Relaxed crystal structures

Si39C41 (I-4), relaxed in r2SCAN:
{"group": "I-4", "cell": {"a": 9.703, "c": 17.357}, "sites": [["C", "2a", 0, 0, 0], ["Si", "2b", 0, 0, 0.5], ["Si", "8g", 0.2944, 0.0991, -0.0008], ["Si", "8g", 0.4017, 0.8011, -0.0001], ["Si", "8g", 0.1968, 0.9009, 0.1233], ["Si", "8g", 0.0964, 0.1973, 0.1232], ["Si", "4f", 0, 0.5, 0.1251], ["Si", "4f", 0, 0.5, 0.8754], ["Si", "8g", 0.3987, 0.2994, 0.1246], ["Si", "8g", 0.3004, 0.6004, 0.1249], ["Si", "4e", 0, 0, 0.2503], ["Si", "8g", 0.3, 0.1004, 0.2502], ["Si", "8g", 0.1013, 0.6993, 0.2507], ["C", "8g", 0.1334, 0.0447, 0.0558], ["C", "8g", 0.2514, 0.7508, 0.0626], ["C", "8g", 0.0493, 0.3501, 0.0626], ["C", "8g", 0.4462, 0.1487, 0.0622], ["C", "8g", 0.3496, 0.4503, 0.0624], ["C", "8g", 0.0511, 0.8497, 0.1881], ["C", "8g", 0.3487, 0.951, 0.1866], ["C", "8g", 0.2482, 0.2476, 0.1861], ["C", "8g", 0.1503, 0.5498, 0.1875], ["C", "8g", 0.4508, 0.6505, 0.1872]]}

Si39C41 (P-4), relaxed in r2SCAN:
{"group": "P-4", "cell": {"a": 6.861, "c": 17.357}, "sites": [["C", "1a", 0, 0, 0], ["Si", "4h", 0.3929, 0.1983, -0.0007], ["Si", "2f", 0.5, 0.5, 0.1238], ["Si", "4h", 0.2958, 0.9001, 0.1221], ["Si", "4h", 0.0965, 0.2957, 0.1223], ["Si", "2e", 0, 0, 0.249], ["Si", "4h", 0.401, 0.1994, 0.248], ["Si", "4h", 0.1996, 0.5984, 0.2484], ["Si", "2f", 0.5, 0.5, 0.3742], ["Si", "4h", 0.3001, 0.8996, 0.3741], ["Si", "4h", 0.1004, 0.2998, 0.3742], ["Si", "1b", 0, 0, 0.5], ["Si", "4h", 0.4, 0.1999, 0.5], ["C", "4h", 0.1782, 0.0893, 0.0554], ["C", "2g", 0, 0.5, 0.0622], ["C", "4h", 0.4044, 0.7018, 0.0619], ["C", "4h", 0.1007, 0.7998, 0.1866], ["C", "2g", 0, 0.5, 0.8161], ["C", "4h", 0.2989, 0.397, 0.1851], ["C", "4h", 0.2009, 0.0998, 0.3113], ["C", "2g", 0, 0.5, 0.3116], ["C", "4h", 0.4, 0.6993, 0.3111], ["C", "4h", 0.0999, 0.8001, 0.4371], ["C", "2g", 0, 0.5, 0.563], ["C", "4h", 0.3, 0.4, 0.4372]]}

Si40C39 (I-4), relaxed in r2SCAN:
{"group": "I-4", "cell": {"a": 9.682, "c": 17.595}, "sites": [["C", "2b", 0, 0, 0.5], ["C", "8g", 0.2867, 0.0968, 0.0012], ["C", "8g", 0.4028, 0.8021, 0.0003], ["C", "8g", 0.2008, 0.8977, 0.128], ["C", "8g", 0.0986, 0.2025, 0.1276], ["C", "4f", 0, 0.5, 0.1234], ["C", "4f", 0, 0.5, 0.875], ["C", "8g", 0.3985, 0.2998, 0.1246], ["C", "8g", 0.2991, 0.6011, 0.1242], ["C", "4e", 0, 0, 0.2512], ["C", "8g", 0.2999, 0.0994, 0.2499], ["C", "8g", 0.0998, 0.6982, 0.2508], ["Si", "8g", 0.1333, 0.0446, 0.0702], ["Si", "8g", 0.2501, 0.7533, 0.0624], ["Si", "8g", 0.0495, 0.3477, 0.0621], ["Si", "8g", 0.4442, 0.148, 0.0627], ["Si", "8g", 0.349, 0.4506, 0.0621], ["Si", "8g", 0.0506, 0.8478, 0.1898], ["Si", "8g", 0.3508, 0.9495, 0.188], ["Si", "8g", 0.2496, 0.25, 0.1879], ["Si", "8g", 0.1492, 0.5498, 0.1867], ["Si", "8g", 0.45, 0.6507, 0.1866]]}

Si41C39 (P-4), relaxed in r2SCAN:
{"group": "P-4", "cell": {"a": 6.931, "c": 17.535}, "sites": [["Si", "1a", 0, 0, 0], ["C", "4h", 0.4116, 0.2022, 0.0001], ["C", "2f", 0.5, 0.5, 0.1267], ["C", "4h", 0.3062, 0.8971, 0.1295], ["C", "4h", 0.1027, 0.3068, 0.1292], ["C", "2e", 0, 0, 0.2517], ["C", "4h", 0.3982, 0.2012, 0.2529], ["C", "4h", 0.2006, 0.6024, 0.2527], ["C", "2f", 0.5, 0.5, 0.3763], ["C", "4h", 0.2999, 0.9007, 0.3763], ["C", "4h", 0.0994, 0.3001, 0.3763], ["C", "1b", 0, 0, 0.5], ["C", "4h", 0.4001, 0.2002, 0.5], ["Si", "4h", 0.2274, 0.1129, 0.0717], ["Si", "2g", 0, 0.5, 0.0632], ["Si", "4h", 0.3953, 0.6969, 0.0633], ["Si", "4h", 0.0995, 0.8001, 0.1897], ["Si", "2g", 0, 0.5, 0.8075], ["Si", "4h", 0.3009, 0.4041, 0.1909], ["Si", "4h", 0.199, 0.1005, 0.3143], ["Si", "2g", 0, 0.5, 0.3142], ["Si", "4h", 0.4003, 0.7008, 0.3147], ["Si", "4h", 0.1002, 0.8, 0.4382], ["Si", "2g", 0, 0.5, 0.5618], ["Si", "4h", 0.3, 0.4, 0.4381]]}

Si39C41 (P1), relaxed in r2SCAN:
{"group": "P1", "cell": {"a": 8.11, "b": 10.619, "c": 10.038, "alpha": 90, "beta": 90, "gamma": 70.89}, "sites": [["C", "1a", 0, 0, 0], ["Si", "1a", 0.3944, 0.9028, 0.0017], ["Si", "1a", 0.8022, 0.8027, 0.0018], ["Si", "1a", 0.1934, 0.705, 0.0017], ["Si", "1a", 0.5996, 0.6, 0.0013], ["Si", "1a", -0.0012, 0.4991, 0.0012], ["Si", "1a", 0.3973, 0.4009, 0.0012], ["Si", "1a", 0.8012, 0.295, 0.0017], ["Si", "1a", 0.2006, 0.1949, 0.0017], ["Si", "1a", 0.606, 0.1003, 0.0016], ["C", "1a", -0.0004, 0, 0.1687], ["C", "1a", 0.3999, 0.9004, 0.1891], ["C", "1a", 0.7993, 0.7997, 0.1891], ["C", "1a", 0.1985, 0.7, 0.1891], ["C", "1a", 0.5992, 0.6001, 0.1894], ["C", "1a", -0.0008, 0.4998, 0.1892], ["C", "1a", 0.3989, 0.4004, 0.1892], ["C", "1a", 0.7989, 0.3001, 0.189], ["C", "1a", 0.2007, 0.1995, 0.189], ["C", "1a", 0.5994, 0.1007, 0.1889], ["Si", "1a", -0.0003, 0.1649, 0.2454], ["Si", "1a", 0.4003, 0.0666, 0.2513], ["Si", "1a", 0.8015, 0.9671, 0.2454], ["Si", "1a", 0.1975, 0.8681, 0.2456], ["Si", "1a", 0.5992, 0.7669, 0.2511], ["Si", "1a", -0.001, 0.6665, 0.2513], ["Si", "1a", 0.3987, 0.5672, 0.251], ["Si", "1a", 0.7993, 0.4664, 0.2511], ["Si", "1a", 0.1992, 0.3664, 0.251], ["Si", "1a", 0.5992, 0.267, 0.2512], ["C", "1a", -0.0002, 0.1649, 0.4348], ["C", "1a", 0.4006, 0.0664, 0.4387], ["C", "1a", 0.8016, 0.9671, 0.4348], ["C", "1a", 0.1974, 0.8682, 0.4349], ["C", "1a", 0.5991, 0.7671, 0.4391], ["C", "1a", -0.0011, 0.6666, 0.4386], ["C", "1a", 0.3985, 0.5675, 0.4389], ["C", "1a", 0.7994, 0.4662, 0.4389], ["C", "1a", 0.1989, 0.3663, 0.4388], ["C", "1a", 0.5992, 0.2671, 0.4385], ["Si", "1a", -0.0005, 0.8338, 0.4998], ["Si", "1a", 0.3972, 0.7351, 0.5009], ["Si", "1a", 0.799, 0.6331, 0.5015], ["Si", "1a", 0.1987, 0.5332, 0.5013], ["Si", "1a", 0.5987, 0.4339, 0.5013], ["Si", "1a", -0.0008, 0.3315, 0.5007], ["Si", "1a", 0.3996, 0.2333, 0.5012], ["Si", "1a", 0.8, 0.1332, 0.4997], ["Si", "1a", 0.1996, 0.0332, 0.4998], ["Si", "1a", 0.6019, 0.9336, 0.5007], ["C", "1a", -0.0004, 0.8334, 0.6881], ["C", "1a", 0.3965, 0.7359, 0.691], ["C", "1a", 0.7987, 0.6329, 0.6896], ["C", "1a", 0.1985, 0.533, 0.6895], ["C", "1a", 0.5982, 0.4342, 0.6893], ["C", "1a", -0.0009, 0.3307, 0.6908], ["C", "1a", 0.3996, 0.2333, 0.689], ["C", "1a", 0.7997, 0.1335, 0.688], ["C", "1a", 0.2005, 0.0333, 0.6882], ["C", "1a", 0.6031, 0.9337, 0.6906], ["Si", "1a", 0.0001, 0.1627, 0.7538], ["Si", "1a", 0.4012, 0.0664, 0.7507], ["Si", "1a", 0.8042, 0.9676, 0.7538], ["Si", "1a", 0.195, 0.8699, 0.7539], ["Si", "1a", 0.5991, 0.7675, 0.7513], ["Si", "1a", -0.0014, 0.6668, 0.7508], ["Si", "1a", 0.3978, 0.568, 0.7512], ["Si", "1a", 0.7992, 0.4657, 0.7513], ["Si", "1a", 0.1989, 0.3657, 0.7511], ["Si", "1a", 0.5993, 0.267, 0.7506], ["C", "1a", 0.0008, 0.1481, 0.9447], ["C", "1a", 0.4052, 0.0655, 0.938], ["C", "1a", 0.8213, 0.9706, 0.9447], ["C", "1a", 0.1779, 0.8815, 0.9448], ["C", "1a", 0.5977, 0.7691, 0.9387], ["C", "1a", -0.0022, 0.6663, 0.9382], ["C", "1a", 0.396, 0.5704, 0.9387], ["C", "1a", 0.8004, 0.4636, 0.9387], ["C", "1a", 0.1974, 0.3642, 0.9386], ["C", "1a", 0.5985, 0.268, 0.938]]}

Si39C41 (P-4), relaxed in r2SCAN:
{"group": "P-4", "cell": {"a": 9.703, "c": 8.679}, "sites": [["C", "1a", 0, 0, 0], ["Si", "1c", 0.5, 0.5, 0], ["Si", "4h", 0.2948, 0.099, -0.0017], ["Si", "4h", 0.4016, 0.8007, -0.0003], ["Si", "4h", 0.1964, 0.9006, 0.2457], ["Si", "4h", 0.0969, 0.1974, 0.2458], ["Si", "2g", 0, 0.5, 0.2506], ["Si", "2g", 0, 0.5, 0.7512], ["Si", "4h", 0.3992, 0.2994, 0.2498], ["Si", "4h", 0.3, 0.6001, 0.2507], ["Si", "1b", 0, 0, 0.5], ["Si", "1d", 0.5, 0.5, 0.5], ["Si", "4h", 0.2995, 0.0998, 0.4988], ["Si", "4h", 0.3981, 0.8013, 0.4997], ["C", "4h", 0.1336, 0.0447, 0.1113], ["C", "4h", 0.2512, 0.7502, 0.1252], ["C", "4h", 0.0495, 0.3503, 0.1252], ["C", "4h", 0.4464, 0.149, 0.1244], ["C", "4h", 0.3499, 0.4503, 0.1253], ["C", "4h", 0.0503, 0.8499, 0.3752], ["C", "4h", 0.348, 0.951, 0.3717], ["C", "4h", 0.2481, 0.2479, 0.3723], ["C", "4h", 0.1496, 0.5497, 0.3764], ["C", "4h", 0.4499, 0.6507, 0.3755]]}
